Relaxed structures from a DFT study of Mn on Hf's site in free-standing monolayer 1T-HfSe2

They can include metastable forms and reference structures, such as a clean host or a free molecule. Learned potentials proposed many of the starting structures, and made any amorphous part.

A slab (Hf35MnSe72, net moment 5 μB), relaxed in HSE06:
108
Lattice="22.623 0 0 -11.3115 19.5921 0 0 0 19" pbc="T T F"
Se 1.951 1.126 7.789
Se 5.71 1.1 7.858
Se 9.446 1.085 7.919
Se 13.214 1.08 7.949
Se 15.104 4.345 7.944
Se 18.864 4.327 7.948
Se -0.03 4.355 7.889
Se 3.808 4.395 7.857
Se 7.574 4.373 7.888
Se 11.335 4.359 7.92
Se -1.885 7.617 7.938
Se 1.882 7.627 7.924
Se 5.663 7.639 7.92
Se 9.442 7.638 7.922
Se 13.213 7.629 7.932
Se 16.982 7.618 7.942
Se -3.767 10.887 7.948
Se 11.314 10.908 7.948
Se 15.088 10.899 7.945
Se -5.659 14.151 7.941
Se -7.556 17.388 7.893
Se -3.766 17.408 7.926
Se 20.78 1.001 8.027
Se 17.012 1.051 8.003
Se -0.003 10.886 7.951
Se 3.768 10.895 7.951
Se 7.542 10.904 7.952
Se -1.886 14.146 7.951
Se 1.886 14.15 7.969
Se 5.651 14.166 7.987
Se 9.416 14.206 8.006
Se 13.179 14.173 7.953
Se 0.007 17.407 7.95
Se 3.782 17.402 7.985
Se 7.539 17.413 8.044
Se 11.257 17.494 8.029
Hf 3.726 0.044 9.341
Hf 1.901 3.205 9.34
Hf 5.664 3.27 9.416
Mn 0.003 0.002 9.498
Hf 7.524 0.002 9.469
Hf 11.313 0 9.496
Hf 15.102 0 9.524
Hf -1.836 3.183 9.498
Hf 16.997 3.242 9.509
Hf 9.435 3.265 9.461
Hf 13.212 3.263 9.491
Hf -3.749 6.496 9.498
Hf 0.008 6.495 9.484
Hf 3.764 6.515 9.469
Hf 7.545 6.538 9.462
Hf 11.322 6.536 9.478
Hf 15.098 6.527 9.489
Hf -5.654 9.797 9.5
Hf -1.888 9.782 9.508
Hf 1.882 9.784 9.502
Hf 5.657 9.797 9.498
Hf 9.432 9.81 9.494
Hf 13.202 9.813 9.492
Hf -7.56 13.097 9.503
Hf -3.785 13.067 9.51
Hf -0.007 13.057 9.516
Hf 3.769 13.056 9.531
Hf 7.551 13.079 9.527
Hf 11.305 13.099 9.514
Hf -1.898 16.33 9.502
Hf 1.879 16.329 9.53
Hf -9.473 16.411 9.502
Hf -5.683 16.352 9.488
Hf 5.65 16.324 9.581
Hf 9.413 16.39 9.659
Hf 7.589 19.55 9.656
Se 0.058 2.1 10.97
Se 3.777 2.181 10.953
Se 7.533 2.192 11.008
Se 11.306 2.186 11.041
Se -1.865 5.421 11.047
Se 1.899 5.388 10.992
Se 5.664 5.428 11.008
Se 9.428 5.443 11.024
Se 13.199 5.446 11.044
Se 3.772 8.69 11.044
Se 7.546 8.697 11.044
Se 11.316 8.706 11.046
Se -5.696 18.544 10.994
Se -1.899 18.514 11.044
Se -9.465 18.593 10.972
Se 15.079 2.185 11.069
Se 18.869 2.205 11.106
Se 16.972 5.441 11.057
Se -3.773 8.695 11.055
Se 0.001 8.686 11.051
Se 15.08 8.706 11.052
Se -5.667 11.976 11.058
Se -1.897 11.965 11.065
Se 1.872 11.956 11.073
Se 5.65 11.954 11.075
Se 9.431 11.966 11.073
Se 13.198 11.976 11.062
Se -3.788 15.25 11.053
Se -0.02 15.235 11.073
Se 3.739 15.221 11.105
Se 7.505 15.198 11.139
Se 11.344 15.239 11.11
Se -7.549 15.267 11.051
Se 1.867 18.509 11.073
Se 5.602 18.494 11.137
Se 9.362 18.468 11.211

A slab (Hf35MnSe72, charge -1, net moment 4 μB), relaxed in r2SCAN+rVV10:
108
Lattice="22.5286 0 0 -11.2643 19.5103 0 0 0 19" pbc="T T F"
Se 1.911 1.103 7.807
Se 5.675 1.089 7.864
Se 9.404 1.078 7.924
Se -0.032 4.337 7.895
Se 11.284 4.339 7.928
Se 15.036 4.325 7.949
Se 3.781 4.371 7.863
Se 7.537 4.351 7.893
Se -1.879 7.584 7.941
Se 1.87 7.594 7.929
Se 5.635 7.606 7.925
Se 9.399 7.604 7.928
Se 13.153 7.594 7.939
Se 16.907 7.584 7.946
Se -3.753 10.84 7.948
Se 11.264 10.859 7.95
Se 15.021 10.851 7.946
Se -5.637 14.091 7.942
Se -7.525 17.314 7.896
Se -3.752 17.333 7.929
Se 16.94 1.046 8.005
Se 20.699 0.998 8.03
Se 13.158 1.075 7.956
Se 18.782 4.309 7.951
Se -0.003 10.841 7.954
Se 3.751 10.85 7.956
Se 7.509 10.858 7.956
Se -1.878 14.087 7.954
Se 1.878 14.091 7.974
Se 5.626 14.108 7.991
Se 9.376 14.147 8.005
Se 13.122 14.112 7.951
Se 0.008 17.334 7.956
Se 3.766 17.33 7.991
Se 7.508 17.341 8.045
Se 11.214 17.428 8.031
Hf 3.701 0.037 9.349
Hf 1.882 3.187 9.347
Hf 5.631 3.252 9.416
Mn 0.004 0.003 9.497
Hf 7.489 0.001 9.472
Hf 11.264 0 9.5
Hf 15.039 0.001 9.528
Hf -1.831 3.17 9.498
Hf 13.153 3.249 9.497
Hf 16.923 3.231 9.509
Hf 9.389 3.25 9.464
Hf -3.734 6.47 9.499
Hf 0.007 6.468 9.491
Hf 3.744 6.486 9.472
Hf 7.51 6.508 9.464
Hf 11.271 6.508 9.483
Hf 15.033 6.5 9.493
Hf -1.88 9.741 9.507
Hf 1.874 9.743 9.503
Hf -5.632 9.756 9.499
Hf 5.632 9.755 9.5
Hf 9.391 9.768 9.497
Hf 13.145 9.771 9.493
Hf -7.528 13.041 9.5
Hf -3.769 13.012 9.507
Hf -0.006 13.003 9.518
Hf 3.755 13.002 9.535
Hf 7.521 13.024 9.527
Hf 11.258 13.044 9.509
Hf -9.434 16.338 9.5
Hf -5.66 16.283 9.49
Hf -1.89 16.262 9.503
Hf 1.873 16.261 9.535
Hf 5.63 16.258 9.582
Hf 9.378 16.326 9.653
Hf 7.561 19.474 9.652
Se 0.051 2.083 10.968
Se 3.757 2.17 10.954
Se 7.498 2.181 11.007
Se 11.257 2.177 11.044
Se -1.858 5.399 11.047
Se 1.889 5.365 10.995
Se 5.638 5.403 11.007
Se 9.386 5.419 11.026
Se 13.143 5.424 11.047
Se 3.756 8.653 11.044
Se 7.514 8.66 11.044
Se 11.268 8.671 11.047
Se -7.517 15.203 11.049
Se -1.893 18.437 11.044
Se -9.435 18.513 10.969
Se -5.674 18.464 10.995
Se 15.017 2.177 11.071
Se 18.79 2.197 11.104
Se 16.901 5.419 11.058
Se -3.757 8.66 11.053
Se 0.001 8.652 11.05
Se 15.018 8.671 11.051
Se -5.643 11.927 11.054
Se -1.889 11.916 11.062
Se 1.866 11.908 11.072
Se 5.63 11.906 11.075
Se 9.393 11.917 11.071
Se 13.143 11.928 11.058
Se 7.483 15.141 11.135
Se -3.771 15.185 11.051
Se -0.019 15.173 11.072
Se 3.729 15.16 11.106
Se 11.297 15.175 11.104
Se 1.861 18.433 11.075
Se 5.589 18.422 11.135
Se 9.351 18.407 11.193

A slab (Hf35MnSe72, charge -1, net moment 4 μB), relaxed in HSE06:
108
Lattice="22.623 0 0 -11.3115 19.5921 0 0 0 19" pbc="T T F"
Se 1.948 1.125 7.782
Se 5.71 1.097 7.859
Se 9.445 1.083 7.925
Se 15.1 4.342 7.946
Se -0.035 4.356 7.891
Se 3.806 4.397 7.859
Se 7.572 4.372 7.892
Se 11.332 4.356 7.925
Se -1.886 7.615 7.943
Se 1.879 7.626 7.93
Se 5.66 7.638 7.925
Se 9.438 7.636 7.925
Se 13.209 7.626 7.933
Se 16.98 7.617 7.944
Se 11.31 10.906 7.947
Se 15.086 10.897 7.944
Se -5.66 14.15 7.943
Se -7.558 17.384 7.891
Se -3.767 17.407 7.93
Se 17.011 1.047 8.009
Se 20.772 1.001 8.031
Se 13.211 1.077 7.954
Se 18.86 4.326 7.951
Se -3.768 10.886 7.95
Se -0.004 10.885 7.956
Se 3.765 10.895 7.957
Se 7.539 10.903 7.954
Se -1.887 14.146 7.956
Se 1.883 14.149 7.976
Se 5.647 14.167 7.993
Se 9.413 14.209 8.01
Se 13.176 14.171 7.952
Se 0.006 17.405 7.957
Se 3.781 17.399 7.993
Se 11.253 17.49 8.033
Se 7.538 17.412 8.055
Hf 3.722 0.043 9.335
Hf 1.898 3.201 9.334
Hf 5.661 3.269 9.415
Mn 0.001 0.001 9.496
Hf 7.522 0.001 9.473
Hf 11.312 0 9.501
Hf 15.101 0 9.527
Hf -1.838 3.181 9.499
Hf 16.995 3.242 9.51
Hf 9.432 3.264 9.464
Hf 13.21 3.263 9.494
Hf -3.75 6.496 9.499
Hf 0.007 6.493 9.491
Hf 3.762 6.514 9.473
Hf 7.543 6.537 9.465
Hf 11.32 6.535 9.479
Hf 15.097 6.527 9.488
Hf -5.656 9.796 9.499
Hf -1.889 9.781 9.511
Hf 1.88 9.782 9.507
Hf 5.656 9.796 9.5
Hf 9.431 9.809 9.494
Hf 13.2 9.812 9.489
Hf -7.561 13.096 9.5
Hf -3.786 13.066 9.511
Hf -0.008 13.057 9.521
Hf 3.769 13.055 9.536
Hf 7.55 13.078 9.526
Hf 11.304 13.099 9.511
Hf -1.9 16.329 9.507
Hf 1.878 16.328 9.536
Hf -9.475 16.409 9.501
Hf -5.685 16.352 9.489
Hf 5.649 16.323 9.588
Hf 9.411 16.392 9.669
Hf 7.589 19.549 9.666
Se 3.774 2.179 10.947
Se 0.057 2.101 10.967
Se 7.532 2.192 11.009
Se 11.306 2.187 11.044
Se -1.866 5.421 11.048
Se 1.899 5.384 10.991
Se 5.664 5.426 11.009
Se 9.428 5.443 11.025
Se 13.199 5.447 11.043
Se 3.773 8.689 11.047
Se 7.547 8.698 11.044
Se 11.316 8.707 11.043
Se 15.08 8.706 11.049
Se -7.549 15.266 11.049
Se -5.7 18.545 10.991
Se -1.901 18.515 11.047
Se -9.463 18.592 10.968
Se 15.079 2.186 11.07
Se 18.869 2.208 11.108
Se 16.971 5.442 11.056
Se -3.775 8.695 11.055
Se 0.001 8.686 11.053
Se -5.669 11.976 11.055
Se -1.898 11.966 11.066
Se 1.872 11.957 11.076
Se 5.652 11.954 11.076
Se 9.432 11.966 11.071
Se 13.199 11.976 11.057
Se -3.789 15.25 11.053
Se -0.021 15.235 11.076
Se 3.739 15.22 11.11
Se 7.506 15.195 11.143
Se 11.347 15.236 11.11
Se 1.867 18.509 11.076
Se 5.601 18.496 11.142
Se 9.365 18.469 11.218

A slab (Hf35MnSe72, charge -2, net moment 5 μB), relaxed in r2SCAN+rVV10:
108
Lattice="22.5286 0 0 -11.2643 19.5103 0 0 0 19" pbc="T T F"
Se 1.91 1.105 7.924
Se 5.639 1.076 7.936
Se 9.39 1.072 7.941
Se 13.142 1.072 7.945
Se 16.891 1.074 7.945
Se 20.617 1.104 7.931
Se -0.002 4.347 7.946
Se 3.75 4.346 7.938
Se 7.51 4.335 7.922
Se 11.266 4.33 7.923
Se 15.022 4.333 7.926
Se 18.78 4.344 7.943
Se 5.622 7.594 7.939
Se 9.384 7.588 7.919
Se 13.146 7.587 7.92
Se 16.907 7.594 7.941
Se 7.497 10.844 7.937
Se 11.265 10.84 7.917
Se 15.031 10.843 7.937
Se 9.375 14.09 7.934
Se 13.153 14.091 7.933
Se -7.499 17.338 7.939
Se 7.499 17.339 7.945
Se 11.262 17.305 7.923
Se -1.866 7.593 7.962
Se 1.866 7.593 7.961
Se -3.743 10.845 7.961
Se 0.001 10.842 7.976
Se 3.744 10.845 7.961
Se -5.62 14.097 7.958
Se -1.874 14.089 7.975
Se 1.874 14.091 7.976
Se 5.62 14.099 7.96
Se -3.754 17.331 7.959
Se 0.001 17.331 7.963
Se 3.755 17.332 7.964
Mn -0.001 0.001 9.504
Hf 3.66 -0.001 9.498
Hf 7.472 0 9.499
Hf 11.265 0 9.504
Hf 15.058 0 9.507
Hf 18.868 0.001 9.507
Hf -1.83 3.171 9.508
Hf 1.831 3.171 9.499
Hf 5.602 3.233 9.467
Hf 9.377 3.244 9.476
Hf 13.151 3.243 9.48
Hf 16.925 3.236 9.473
Hf -3.734 6.47 9.503
Hf 0.002 6.47 9.536
Hf 3.738 6.47 9.501
Hf 7.497 6.498 9.474
Hf 11.265 6.504 9.469
Hf 15.032 6.5 9.476
Hf -1.88 9.742 9.528
Hf 1.881 9.742 9.528
Hf -5.632 9.755 9.5
Hf 5.633 9.755 9.5
Hf 9.384 9.767 9.47
Hf 13.144 9.77 9.471
Hf -7.529 13.042 9.497
Hf -3.767 13.011 9.527
Hf 0 13.006 9.535
Hf 3.767 13.011 9.527
Hf 7.528 13.04 9.497
Hf 11.262 13.041 9.462
Hf -5.662 16.277 9.531
Hf -1.888 16.267 9.527
Hf 1.887 16.267 9.53
Hf 5.661 16.276 9.536
Hf 9.432 16.34 9.499
Hf 13.092 16.339 9.494
Se 7.509 2.18 11.042
Se 11.264 2.181 11.044
Se 15.02 2.181 11.047
Se 5.643 5.414 11.041
Se 9.389 5.421 11.028
Se 13.139 5.423 11.03
Se 16.886 5.415 11.045
Se 7.522 8.666 11.039
Se 11.264 8.67 11.025
Se 15.008 8.667 11.04
Se 9.399 11.918 11.037
Se 13.131 11.918 11.037
Se 0.004 2.208 11.08
Se 3.765 2.172 11.058
Se 18.766 2.173 11.064
Se -1.888 5.421 11.067
Se 1.89 5.421 11.064
Se -3.766 8.668 11.063
Se 0.001 8.67 11.082
Se 3.768 8.667 11.062
Se -5.643 11.916 11.06
Se -1.882 11.921 11.082
Se 1.882 11.921 11.082
Se 5.644 11.916 11.06
Se -7.515 15.165 11.059
Se -3.757 15.176 11.079
Se -0.001 15.18 11.083
Se 3.757 15.174 11.082
Se 7.516 15.163 11.062
Se 11.266 15.163 11.054
Se -9.352 18.406 11.073
Se -5.627 18.436 11.06
Se -1.878 18.439 11.062
Se 1.875 18.438 11.066
Se 5.626 18.434 11.069
Se 9.354 18.403 11.079

A slab (Hf35MnSe72, charge -2, net moment 5 μB), relaxed in HSE06:
108
Lattice="22.623 0 0 -11.3115 19.5921 0 0 0 19" pbc="T T F"
Se 1.939 1.118 7.911
Se 5.667 1.079 7.932
Se 9.431 1.079 7.935
Se 13.195 1.08 7.942
Se 16.956 1.083 7.946
Se 20.683 1.12 7.92
Se -0.003 4.365 7.938
Se 3.769 4.367 7.929
Se 7.543 4.354 7.914
Se 11.314 4.352 7.922
Se 15.082 4.355 7.93
Se 18.851 4.368 7.945
Se 1.873 7.626 7.949
Se 5.649 7.629 7.93
Se 9.426 7.622 7.918
Se 13.201 7.62 7.925
Se 16.973 7.627 7.945
Se 7.532 10.888 7.936
Se 11.313 10.884 7.923
Se 15.092 10.886 7.941
Se 9.414 14.144 7.94
Se 13.209 14.143 7.94
Se -7.531 17.407 7.939
Se 7.531 17.411 7.945
Se 11.311 17.351 7.917
Se -1.88 7.625 7.957
Se -3.763 10.889 7.957
Se -0.003 10.888 7.965
Se 3.76 10.892 7.951
Se -1.884 14.149 7.966
Se -5.646 14.154 7.955
Se 1.883 14.15 7.967
Se 5.645 14.158 7.957
Se -3.77 17.402 7.953
Se 0.001 17.406 7.956
Se 3.77 17.406 7.96
Hf 7.505 0 9.495
Hf 11.311 0.001 9.5
Hf 15.118 0.001 9.506
Hf 18.946 0.002 9.506
Hf -1.838 3.185 9.505
Hf 1.838 3.184 9.494
Hf 5.627 3.248 9.46
Hf 9.416 3.258 9.471
Hf 13.205 3.258 9.481
Hf 16.994 3.251 9.479
Hf -3.752 6.499 9.505
Hf 0 6.499 9.526
Hf 3.752 6.498 9.489
Hf 7.529 6.527 9.467
Hf 11.312 6.531 9.472
Hf 15.093 6.528 9.483
Hf -5.656 9.796 9.503
Hf -1.889 9.784 9.523
Hf 1.887 9.784 9.517
Hf 5.655 9.796 9.493
Hf 9.423 9.808 9.474
Hf 13.199 9.809 9.478
Hf -7.56 13.094 9.501
Hf -3.783 13.065 9.522
Hf -0.001 13.061 9.524
Hf 3.781 13.065 9.521
Hf 7.559 13.093 9.5
Hf 11.31 13.094 9.471
Hf -5.684 16.342 9.528
Hf -1.895 16.335 9.521
Hf 1.894 16.336 9.524
Hf 5.683 16.344 9.533
Hf -9.474 16.406 9.5
Hf 9.471 16.409 9.504
Mn -11.31 19.59 9.5
Hf -7.634 19.59 9.497
Se 7.54 2.189 11.036
Se 11.308 2.188 11.043
Se 5.665 5.438 11.033
Se 9.425 5.444 11.026
Se 13.192 5.445 11.035
Se 7.548 8.701 11.037
Se 11.31 8.705 11.031
Se 15.072 8.704 11.048
Se 9.435 11.966 11.043
Se 13.187 11.967 11.045
Se 0.004 2.24 11.084
Se 3.782 2.184 11.053
Se 15.079 2.189 11.051
Se 18.844 2.184 11.067
Se 1.899 5.449 11.054
Se 16.957 5.439 11.052
Se -1.895 5.45 11.063
Se -3.78 8.708 11.064
Se 0.001 8.709 11.073
Se 3.78 8.705 11.052
Se -5.661 11.967 11.062
Se -1.887 11.972 11.076
Se 1.887 11.971 11.073
Se 5.661 11.964 11.058
Se -7.54 15.225 11.062
Se -3.769 15.238 11.075
Se -0.001 15.241 11.076
Se 3.768 15.237 11.077
Se 7.542 15.224 11.063
Se 11.312 15.226 11.062
Se -9.37 18.472 11.084
Se -5.643 18.512 11.058
Se -1.883 18.514 11.058
Se 1.879 18.513 11.063
Se 5.644 18.512 11.067
Se 9.374 18.472 11.089

A slab (Hf35MnSe72, net moment 3 μB), relaxed in HSE06:
108
Lattice="22.623 0 0 -11.3115 19.5921 0 0 0 19" pbc="T T F"
Se 1.947 1.124 7.78
Se 5.71 1.102 7.85
Se 9.448 1.089 7.921
Se -0.035 4.351 7.883
Se 3.809 4.394 7.851
Se 7.577 4.375 7.896
Se 11.336 4.36 7.938
Se -1.89 7.612 7.929
Se 1.882 7.624 7.912
Se 5.668 7.638 7.921
Se 9.444 7.637 7.938
Se 16.975 7.614 7.948
Se -3.773 10.883 7.936
Se -0.004 10.884 7.934
Se 3.772 10.894 7.943
Se 15.081 10.894 7.948
Se -5.664 14.149 7.929
Se -1.887 14.147 7.934
Se -7.561 17.386 7.883
Se -3.768 17.41 7.911
Se 0.009 17.412 7.943
Se 20.771 1 8.032
Se 13.216 1.084 7.959
Se 17.012 1.052 8.016
Se 15.101 4.344 7.962
Se 18.858 4.324 7.955
Se 13.21 7.627 7.951
Se 7.547 10.903 7.959
Se 11.313 10.906 7.962
Se 1.888 14.151 7.957
Se 5.655 14.168 7.988
Se 9.417 14.207 8.016
Se 13.173 14.17 7.955
Se 3.786 17.406 7.988
Se 11.252 17.49 8.034
Se 7.54 17.414 8.054
Hf 3.725 0.043 9.329
Hf 1.898 3.203 9.329
Hf 5.661 3.269 9.413
Mn 0.001 0.001 9.497
Hf 7.523 0.001 9.461
Hf 11.312 0 9.497
Hf 15.1 0 9.534
Hf -1.838 3.182 9.5
Hf 16.995 3.243 9.526
Hf 9.433 3.264 9.473
Hf 13.21 3.263 9.511
Hf -3.75 6.496 9.499
Hf 0.007 6.494 9.474
Hf 3.762 6.514 9.462
Hf 7.543 6.537 9.473
Hf 11.32 6.535 9.499
Hf 15.097 6.527 9.507
Hf -5.655 9.796 9.499
Hf -1.889 9.781 9.491
Hf 1.88 9.783 9.486
Hf 5.656 9.796 9.497
Hf 9.431 9.809 9.511
Hf 13.201 9.812 9.507
Hf -7.56 13.096 9.499
Hf -3.786 13.066 9.491
Hf -0.008 13.057 9.498
Hf 3.768 13.054 9.522
Hf 7.55 13.077 9.532
Hf 11.304 13.098 9.526
Hf -1.899 16.329 9.486
Hf 1.878 16.328 9.522
Hf -9.474 16.408 9.501
Hf -5.684 16.351 9.471
Hf 5.648 16.323 9.586
Hf 9.409 16.39 9.673
Hf 7.586 19.549 9.671
Se 3.773 2.178 10.945
Se 0.059 2.101 10.967
Se 7.527 2.186 11.008
Se -1.862 5.423 11.044
Se 1.896 5.386 10.982
Se 5.656 5.425 11.008
Se 9.423 5.44 11.039
Se -3.769 8.698 11.05
Se 0 8.687 11.036
Se 3.765 8.689 11.036
Se -5.663 11.979 11.05
Se -1.898 11.966 11.047
Se -3.789 15.249 11.035
Se -7.545 15.269 11.043
Se -5.699 18.541 10.981
Se -1.904 18.508 11.036
Se -9.462 18.593 10.966
Se 11.302 2.18 11.052
Se 15.079 2.182 11.085
Se 18.873 2.206 11.116
Se 13.199 5.445 11.063
Se 16.976 5.443 11.069
Se 7.539 8.698 11.052
Se 11.315 8.708 11.063
Se 15.085 8.709 11.062
Se 1.868 11.955 11.058
Se 5.644 11.954 11.073
Se 9.428 11.968 11.085
Se 13.203 11.98 11.069
Se -0.025 15.232 11.058
Se 3.734 15.217 11.1
Se 7.502 15.196 11.147
Se 11.347 15.241 11.116
Se 1.862 18.503 11.074
Se 5.6 18.491 11.147
Se 9.365 18.469 11.22

A slab (Hf35MnSe72, charge -1, net moment 4 μB), relaxed in HSE06:
108
Lattice="22.623 0 0 -11.3115 19.5921 0 0 0 19" pbc="T T F"
Se 1.945 1.122 7.782
Se 5.71 1.097 7.855
Se 9.447 1.083 7.923
Se -0.036 4.353 7.89
Se 3.805 4.395 7.856
Se 7.573 4.372 7.891
Se 11.334 4.358 7.929
Se -1.888 7.614 7.939
Se 1.879 7.626 7.925
Se 5.662 7.639 7.923
Se 9.441 7.636 7.929
Se 13.21 7.626 7.94
Se 16.978 7.615 7.947
Se -3.77 10.884 7.946
Se 15.084 10.896 7.947
Se -5.661 14.149 7.939
Se -7.558 17.383 7.889
Se -3.767 17.406 7.924
Se 17.011 1.048 8.013
Se 20.772 1 8.033
Se 13.214 1.079 7.958
Se 15.1 4.343 7.953
Se 18.86 4.325 7.954
Se -0.004 10.885 7.951
Se 3.767 10.896 7.955
Se 7.542 10.903 7.957
Se 11.311 10.905 7.953
Se -1.886 14.145 7.95
Se 1.887 14.15 7.974
Se 5.65 14.167 7.995
Se 9.414 14.207 8.013
Se 13.175 14.17 7.953
Se 0.009 17.406 7.955
Se 3.783 17.401 7.995
Se 11.253 17.49 8.032
Se 7.537 17.413 8.056
Hf 3.722 0.041 9.332
Hf 1.896 3.198 9.334
Hf 5.66 3.268 9.411
Mn 0.001 0 9.5
Hf 7.522 0 9.469
Hf 11.312 0 9.501
Hf 15.101 -0.001 9.532
Hf -1.838 3.181 9.501
Hf 16.994 3.241 9.516
Hf 9.432 3.264 9.465
Hf 13.21 3.263 9.5
Hf -3.75 6.495 9.501
Hf 0.008 6.493 9.486
Hf 3.761 6.512 9.469
Hf 7.542 6.537 9.464
Hf 11.319 6.535 9.486
Hf 15.097 6.527 9.496
Hf -5.655 9.795 9.5
Hf -1.888 9.78 9.505
Hf 1.882 9.782 9.502
Hf 5.656 9.795 9.5
Hf 9.431 9.809 9.499
Hf 13.2 9.812 9.495
Hf -7.561 13.096 9.5
Hf -3.785 13.065 9.505
Hf -0.007 13.056 9.515
Hf 3.77 13.055 9.537
Hf 7.551 13.078 9.532
Hf 11.304 13.099 9.516
Hf -5.682 16.35 9.485
Hf -1.898 16.329 9.501
Hf 1.88 16.328 9.537
Hf -9.473 16.41 9.5
Hf 5.652 16.324 9.59
Hf 9.414 16.392 9.668
Hf 7.59 19.55 9.669
Se 3.775 2.178 10.945
Se 0.059 2.102 10.97
Se 7.53 2.19 11.006
Se 11.304 2.185 11.046
Se -1.863 5.422 11.048
Se 1.899 5.385 10.989
Se 5.662 5.425 11.006
Se 9.426 5.442 11.027
Se 0.001 8.686 11.049
Se 3.771 8.689 11.044
Se 7.545 8.696 11.046
Se -3.788 15.249 11.049
Se -7.547 15.267 11.047
Se -5.698 18.544 10.988
Se -1.901 18.513 11.044
Se -9.46 18.592 10.968
Se 15.079 2.186 11.077
Se 18.87 2.208 11.112
Se 13.199 5.446 11.05
Se 16.973 5.443 11.062
Se -3.772 8.697 11.054
Se 11.317 8.707 11.05
Se 15.083 8.708 11.055
Se -5.665 11.977 11.054
Se -1.897 11.966 11.061
Se 1.871 11.955 11.072
Se 5.651 11.953 11.078
Se 9.433 11.966 11.077
Se 13.201 11.978 11.062
Se -0.021 15.234 11.072
Se 3.739 15.22 11.111
Se 7.508 15.196 11.146
Se 11.348 15.238 11.111
Se 1.866 18.508 11.078
Se 5.603 18.495 11.146
Se 9.369 18.47 11.218

A slab (Hf35MnSe72, charge -1, net moment 4 μB), relaxed in HSE06:
108
Lattice="22.623 0 0 -11.3115 19.5921 0 0 0 19" pbc="T T F"
Se 16.913 1.096 7.839
Se 20.683 1.121 7.77
Se 18.82 4.399 7.843
Se 13.17 1.084 7.918
Se 0.043 4.355 7.887
Se 11.284 4.359 7.934
Se 15.046 4.375 7.883
Se -1.877 7.629 7.922
Se 1.893 7.613 7.943
Se 13.179 7.639 7.934
Se 16.96 7.644 7.922
Se 3.772 10.881 7.949
Se 1.885 14.143 7.949
Se 5.663 14.145 7.935
Se 3.764 17.403 7.914
Se 7.562 17.379 7.879
Se 1.861 1 8.038
Se 5.615 1.048 8.032
Se 9.404 1.079 7.97
Se 3.77 4.324 7.965
Se 7.522 4.342 7.968
Se 5.647 7.612 7.957
Se 9.412 7.626 7.951
Se -3.768 10.9 7.961
Se 0.005 10.885 7.953
Se 7.541 10.893 7.952
Se 11.312 10.906 7.963
Se 15.081 10.907 7.968
Se -5.65 14.17 8.011
Se -1.889 14.151 7.983
Se 9.452 14.168 7.957
Se 13.212 14.208 8.026
Se -3.785 17.403 8.013
Se -0.014 17.406 7.959
Se 11.376 17.491 8.038
Se -7.534 17.413 8.074
Hf 18.9 0.043 9.316
Hf 20.724 3.199 9.319
Hf 16.961 3.269 9.395
Mn -0.003 0.002 9.496
Hf 11.311 0 9.504
Hf 15.1 0 9.454
Hf 1.838 3.18 9.504
Hf 5.628 3.241 9.533
Hf 9.413 3.263 9.512
Hf 13.19 3.264 9.461
Hf -3.76 6.513 9.462
Hf -0.007 6.492 9.484
Hf 3.75 6.496 9.511
Hf 7.526 6.527 9.51
Hf 11.304 6.535 9.493
Hf 15.081 6.538 9.462
Hf -5.656 9.796 9.506
Hf -1.88 9.782 9.504
Hf 1.889 9.78 9.508
Hf 5.656 9.796 9.507
Hf 9.423 9.812 9.505
Hf 13.192 9.81 9.509
Hf -7.552 13.079 9.547
Hf -3.769 13.054 9.549
Hf 0.007 13.057 9.519
Hf 3.786 13.065 9.503
Hf 7.562 13.096 9.501
Hf 11.319 13.1 9.525
Hf -1.878 16.328 9.548
Hf 1.899 16.329 9.498
Hf 5.684 16.351 9.474
Hf 9.474 16.412 9.5
Hf 7.522 0 9.552
Hf -5.649 16.323 9.61
Hf -9.413 16.394 9.683
Hf -7.589 19.549 9.685
Se 18.847 2.178 10.928
Se -0.066 2.1 10.963
Se 15.098 2.189 10.994
Se -1.901 5.381 10.981
Se 13.201 5.439 11.028
Se 16.963 5.42 10.997
Se -3.769 8.683 11.043
Se -0.001 8.685 11.05
Se 3.79 15.251 11.042
Se 7.543 15.27 11.043
Se 1.909 18.513 11.039
Se 5.699 18.546 10.973
Se 9.452 18.595 10.962
Se 3.748 2.211 11.126
Se 7.547 2.188 11.094
Se 11.326 2.185 11.05
Se 1.859 5.422 11.052
Se 5.649 5.445 11.076
Se 9.427 5.447 11.062
Se 3.771 8.699 11.061
Se 7.54 8.71 11.065
Se 11.307 8.707 11.06
Se 15.08 8.692 11.05
Se -5.649 11.949 11.089
Se -1.868 11.953 11.078
Se 1.9 11.966 11.062
Se 5.665 11.98 11.056
Se 9.419 11.98 11.068
Se 13.189 11.965 11.089
Se -3.736 15.218 11.126
Se 0.028 15.234 11.076
Se 11.269 15.241 11.119
Se -1.859 18.508 11.09
Se -7.509 15.196 11.163
Se -9.372 18.472 11.23
Se -5.603 18.497 11.165
